Relaxed structures: Zn0.1875Cd0.8125Se/Zn0.3125Cd0.25Mg0.4375Se on InP(001)

Each layer is strained to the substrate's lattice, and an alloy is one quasirandom cell.

Bulk Zn0.3125Cd0.25Mg0.4375Se, strained in its (001) plane (4 Cd, 7 Mg, 16 Se and 5 Zn atoms), relaxed in r2SCAN+rVV10:
32
Lattice="8.3226 0 0 0 8.3226 0 0 0 11.7822" pbc="T T T"
Mg 0.007 0 0.813
Zn 4.147 4.146 0.827
Cd 0.009 4.165 0.801
Mg 4.162 8.321 0.815
Se 6.245 0.038 2.264
Se 6.131 4.095 2.286
Se 2.186 4.163 2.329
Se 2.086 8.322 2.294
Zn 2.109 2.057 3.662
Zn 6.216 2.051 3.657
Mg 6.226 6.243 3.678
Zn 2.118 6.266 3.667
Se 0 2.036 4.971
Se 0.069 6.282 5.018
Se 4.162 1.972 5.055
Se 4.11 6.357 5.102
Cd 0.005 4.144 6.543
Cd 4.158 4.151 6.538
Mg 0 0.004 6.55
Zn 4.151 0.016 6.561
Se 6.167 0.013 8.004
Se 2.146 8.276 7.985
Se 2.084 4.218 8.137
Se 6.241 4.179 8.148
Cd 2.115 2.046 9.591
Mg 6.19 2.072 9.566
Mg 2.131 6.283 9.616
Mg 6.194 6.287 9.584
Se 8.319 6.312 11.028
Se 8.26 2.016 11.058
Se 4.205 2.133 11.189
Se 4.169 6.178 11.175

A superlattice of the two layers (25 Cd, 10 Mg, 48 Se and 13 Zn atoms), relaxed in r2SCAN:
96
Lattice="8.3226 0 0 0 8.3226 0 0 0 36.3504" pbc="T T T"
Zn 0.03 0.026 0.657
Cd 0.024 4.147 0.674
Cd 4.153 0.021 0.784
Cd 4.145 4.135 0.767
Se 1.937 0.025 2.219
Se 6.403 0.008 2.179
Se 2.049 4.154 2.345
Se 6.28 4.161 2.303
Cd 6.342 2.049 3.87
Cd 1.998 2.053 3.915
Cd 1.998 6.285 3.879
Cd 6.34 6.281 3.86
Se 4.182 2.073 5.376
Se 4.174 6.257 5.361
Se 8.318 2.084 5.637
Se 0.001 6.249 5.622
Zn 0.005 0 6.979
Zn 0.007 4.171 6.992
Cd 4.172 4.169 6.975
Cd 4.171 8.321 6.98
Se 1.973 0.002 8.436
Se 6.364 0.001 8.44
Se 1.972 4.163 8.462
Se 6.367 4.164 8.467
Cd 1.999 2.065 10.075
Cd 6.328 2.065 10.076
Cd 2 6.26 10.073
Cd 6.327 6.26 10.074
Se 4.164 2.08 11.577
Se 4.163 6.243 11.572
Se 0.002 1.959 11.811
Se 0 6.357 11.804
Cd 4.165 4.164 13.182
Cd 4.165 8.32 13.195
Cd 8.317 4.161 13.265
Zn 8.318 8.314 13.303
Se 2.007 8.307 14.73
Se 6.313 8.315 14.745
Se 2.11 4.174 14.819
Se 6.211 4.165 14.833
Cd 2.1 2.06 16.366
Cd 6.213 2.061 16.403
Cd 2.104 6.259 16.416
Cd 6.213 6.258 16.421
Se 0.01 2.032 17.957
Se 4.138 2.131 18.045
Se 0 6.291 17.997
Se 4.155 6.179 18.089
Mg 0.013 0.02 19.495
Mg 4.146 0.014 19.473
Cd 0.014 4.144 19.526
Zn 4.138 4.134 19.494
Se 6.235 0.057 20.921
Se 2.086 0.001 20.981
Se 6.116 4.089 20.971
Se 2.197 4.158 21.032
Mg 6.214 6.26 22.335
Zn 6.211 2.048 22.354
Zn 2.107 2.052 22.361
Zn 2.111 6.27 22.362
Se 8.317 2.033 23.671
Se 0.048 6.294 23.699
Se 4.161 1.97 23.754
Se 4.114 6.357 23.783
Zn 4.149 0.009 25.25
Cd 4.159 4.157 25.232
Cd 8.318 4.156 25.232
Mg 8.315 0.004 25.252
Se 2.143 8.265 26.674
Se 6.161 8.32 26.7
Se 2.078 4.212 26.826
Se 6.236 4.167 26.849
Cd 2.121 2.037 28.283
Mg 6.184 2.053 28.256
Mg 2.125 6.271 28.303
Mg 6.192 6.272 28.279
Se 8.255 2 29.736
Se 8.316 6.328 29.705
Se 4.207 2.125 29.891
Se 4.163 6.178 29.866
Cd 0 4.167 31.23
Mg 0.003 0 31.289
Zn 4.148 4.145 31.312
Mg 4.163 8.313 31.301
Se 6.248 0.031 32.75
Se 6.158 4.108 32.759
Se 2.151 4.164 32.787
Se 2.08 8.318 32.772
Zn 2.088 2.06 34.133
Zn 6.247 2.057 34.131
Zn 2.089 6.262 34.147
Mg 6.243 6.245 34.178
Se 0.008 1.992 35.499
Se 4.165 2.07 35.474
Se 4.098 6.246 35.544
Se 0.074 6.342 35.566
